Relaxed structures from a DFT study of O on As's site next to Si on Ga's site in GaAs (F-43m)

They can include metastable forms, forms that only their symmetry keeps from distorting, and reference structures, such as a clean host or a free molecule. Many lattices were held, and may come from another functional. Learned potentials proposed many of the starting structures, and made any amorphous part.

A supercell with the defect (107 As, 107 Ga, 1 O and 1 Si atoms, charge +2), relaxed in r2SCAN:
216
Lattice="0 0 -17.0037 17.0042 0 0 0 -17.0043 0" pbc="T T T"
Ga 8.5 -14.18 -17.001
Ga 2.82 -14.145 -16.988
Ga -0.001 -11.337 -16.998
Ga 5.668 -11.333 -16.999
Ga 2.834 -8.512 -16.995
Ga 8.478 -8.48 -16.999
Ga 14.177 -8.502 -17.001
Ga 11.33 -5.67 -16.999
Ga 5.591 -5.594 -16.973
Ga 8.51 -2.837 -16.995
Ga 14.141 -2.824 -16.988
Ga 5.675 -0.027 -17.002
Ga 11.334 -0.002 -16.998
Si 2.613 -2.616 -16.934
Ga 0.242 -0.246 -16.936
As 1.458 -15.616 -15.582
As 7.071 -15.597 -15.583
As 12.767 -15.6 -15.592
As 4.255 -12.752 -15.581
As 9.92 -12.761 -15.588
As 15.597 -12.769 -15.592
As 1.416 -9.922 -15.584
As 7.084 -9.919 -15.585
As 12.758 -9.922 -15.588
As 4.244 -7.085 -15.584
As 9.916 -7.087 -15.585
As 15.594 -7.074 -15.582
As 12.749 -4.258 -15.581
As 1.434 -4.207 -15.585
As 7.083 -4.247 -15.584
As 15.613 -1.463 -15.583
As 4.204 -1.438 -15.585
As 9.919 -1.418 -15.584
Ga -0.001 -14.189 -14.177
Ga 5.67 -14.168 -14.161
Ga 11.345 -14.174 -14.174
Ga 2.834 -11.336 -14.165
Ga 8.508 -11.337 -14.169
Ga 14.171 -11.348 -14.175
Ga 0.001 -8.505 -14.168
Ga 5.674 -8.503 -14.165
Ga 11.334 -8.51 -14.169
Ga 2.862 -5.667 -14.16
Ga 8.501 -5.677 -14.165
Ga 14.165 -5.673 -14.161
Ga 5.664 -2.865 -14.16
Ga 11.333 -2.837 -14.165
Ga 8.502 -0.004 -14.168
Ga 14.187 -0.002 -14.178
Ga 2.845 -16.989 -14.119
Ga 16.986 -2.848 -14.118
As 9.922 -15.59 -12.758
As 15.59 -15.593 -12.753
As 1.419 -12.765 -12.762
As 7.088 -12.752 -12.752
As 12.754 -12.756 -12.755
As 4.251 -9.917 -12.754
As 9.919 -9.922 -12.75
As 15.587 -9.925 -12.759
As 1.414 -7.075 -12.762
As 12.749 -7.091 -12.752
As 9.915 -4.253 -12.754
As 7.072 -1.417 -12.762
As 12.762 -1.422 -12.762
As 4.269 -15.583 -12.729
As 7.085 -7.087 -12.749
As 4.251 -4.254 -12.735
As 15.579 -4.273 -12.729
As 1.415 -1.418 -12.738
Ga 2.835 -14.163 -11.329
Ga 8.51 -14.169 -11.338
Ga 14.169 -14.172 -11.339
Ga 0 -11.344 -11.344
Ga 5.672 -11.331 -11.335
Ga 11.337 -11.34 -11.334
Ga 2.836 -8.496 -11.342
Ga 8.503 -8.506 -11.331
Ga 14.166 -8.513 -11.338
Ga -0.001 -5.685 -11.322
Ga 5.675 -5.677 -11.324
Ga 11.329 -5.675 -11.335
Ga 2.832 -2.835 -11.324
Ga 8.493 -2.839 -11.342
Ga 14.16 -2.838 -11.33
Ga 5.681 -0.002 -11.322
Ga 11.341 -0.003 -11.343
Ga 17.001 0 -11.327
As 1.415 -15.583 -9.92
As 7.095 -15.585 -9.916
As 12.751 -15.588 -9.922
As 9.921 -12.754 -9.917
As 15.585 -12.754 -9.922
As 4.252 -12.745 -9.917
As 1.416 -9.918 -9.929
As 7.084 -9.917 -9.914
As 12.751 -9.923 -9.917
As 4.249 -7.087 -9.916
As 9.915 -7.086 -9.914
As 15.582 -7.098 -9.916
As 1.416 -4.257 -9.918
As 7.084 -4.252 -9.915
As 12.742 -4.255 -9.917
As 4.255 -1.418 -9.918
As 9.916 -1.419 -9.929
As 15.579 -1.418 -9.92
Ga 2.845 -16.991 -8.522
Ga 8.516 -17 -8.502
Ga 5.68 -14.158 -8.51
Ga 11.339 -14.171 -8.501
Ga 17.002 -14.167 -8.507
Ga 2.839 -11.32 -8.502
Ga 8.505 -11.334 -8.501
Ga 14.168 -11.342 -8.501
Ga 5.668 -8.501 -8.495
Ga 11.331 -8.508 -8.501
Ga 16.997 -8.519 -8.502
Ga 2.832 -5.671 -8.503
Ga 8.498 -5.671 -8.495
Ga 14.154 -5.683 -8.51
Ga 5.668 -2.836 -8.503
Ga 11.317 -2.842 -8.502
Ga 16.988 -2.848 -8.522
Ga 14.164 0 -8.507
As 4.256 -15.58 -7.097
As 9.927 -15.588 -7.079
As 15.58 -15.583 -7.088
As 12.754 -12.756 -7.081
As 1.41 -12.741 -7.094
As 7.087 -12.748 -7.081
As 4.247 -9.905 -7.071
As 9.917 -9.919 -7.08
As 15.585 -9.93 -7.078
As 1.418 -7.095 -7.09
As 7.077 -7.08 -7.073
As 12.745 -7.09 -7.081
As 4.251 -4.254 -7.084
As 9.902 -4.25 -7.071
As 15.577 -4.259 -7.097
As 1.413 -1.416 -7.128
As 7.092 -1.421 -7.09
As 12.739 -1.413 -7.094
Ga 5.699 -16.979 -5.701
Ga 8.512 -14.162 -5.67
Ga 14.167 -14.17 -5.659
Ga 2.857 -14.136 -5.704
Ga 5.674 -11.324 -5.667
Ga 11.335 -11.338 -5.666
Ga 17.003 -11.342 -5.655
Ga 8.499 -8.502 -5.664
Ga 14.159 -8.516 -5.67
Ga 5.661 -5.663 -5.65
Ga 11.321 -5.677 -5.667
Ga 16.975 -5.702 -5.702
Ga 14.133 -2.86 -5.704
Ga 2.815 -2.818 -5.722
Ga 0.009 -0.013 -5.725
Ga 11.339 -0.001 -5.655
Ga 2.831 -8.486 -5.642
Ga 8.483 -2.834 -5.642
As 1.379 -15.557 -4.292
As 7.092 -15.584 -4.252
As 4.252 -12.745 -4.251
As 15.581 -7.096 -4.252
As 1.435 -4.269 -4.287
As 12.742 -4.255 -4.251
As 4.265 -1.439 -4.286
As 15.552 -1.383 -4.292
As 12.764 -15.593 -4.236
As 9.923 -12.753 -4.243
As 15.589 -12.767 -4.236
As 1.416 -9.919 -4.246
As 7.08 -9.908 -4.24
As 12.75 -9.927 -4.243
As 9.905 -7.083 -4.24
As 4.235 -7.046 -4.211
As 7.044 -4.238 -4.211
As 9.917 -1.418 -4.245
Ga 3.092 -16.728 -3.102
Ga 16.724 -3.096 -3.102
Ga 5.699 -14.14 -2.851
Ga 14.136 -5.702 -2.852
Ga 8.511 -16.998 -2.833
Ga 14.177 -16.996 -2.795
Ga 11.345 -14.17 -2.825
Ga 16.993 -14.18 -2.795
Ga 2.835 -11.331 -2.83
Ga 8.507 -11.328 -2.832
Ga 14.167 -11.348 -2.824
Ga 5.661 -8.487 -2.821
Ga 11.325 -8.51 -2.833
Ga 16.995 -8.514 -2.833
Ga 8.484 -5.664 -2.821
Ga 2.806 -5.642 -2.779
Ga 5.638 -2.81 -2.779
Ga 11.328 -2.838 -2.83
As 15.749 -15.752 -1.378
As 4.274 -15.558 -1.383
As 9.921 -15.588 -1.413
As 1.417 -12.75 -1.416
As 12.801 -12.805 -1.4
As 7.092 -12.746 -1.409
As 4.251 -9.918 -1.413
As 9.916 -9.919 -1.405
As 15.585 -9.923 -1.413
As 1.412 -7.097 -1.411
As 12.743 -7.095 -1.409
As 7.028 -7.031 -1.397
As 9.916 -4.253 -1.414
As 15.554 -4.278 -1.384
As 7.094 -1.415 -1.411
As 12.748 -1.419 -1.416
As 4.066 -4.07 -1.327
O 1.567 -1.565 -0.617
Ga 14.257 -14.26 -0.001
Ga 11.357 -11.36 0.001
Ga 0.024 -5.678 0.002
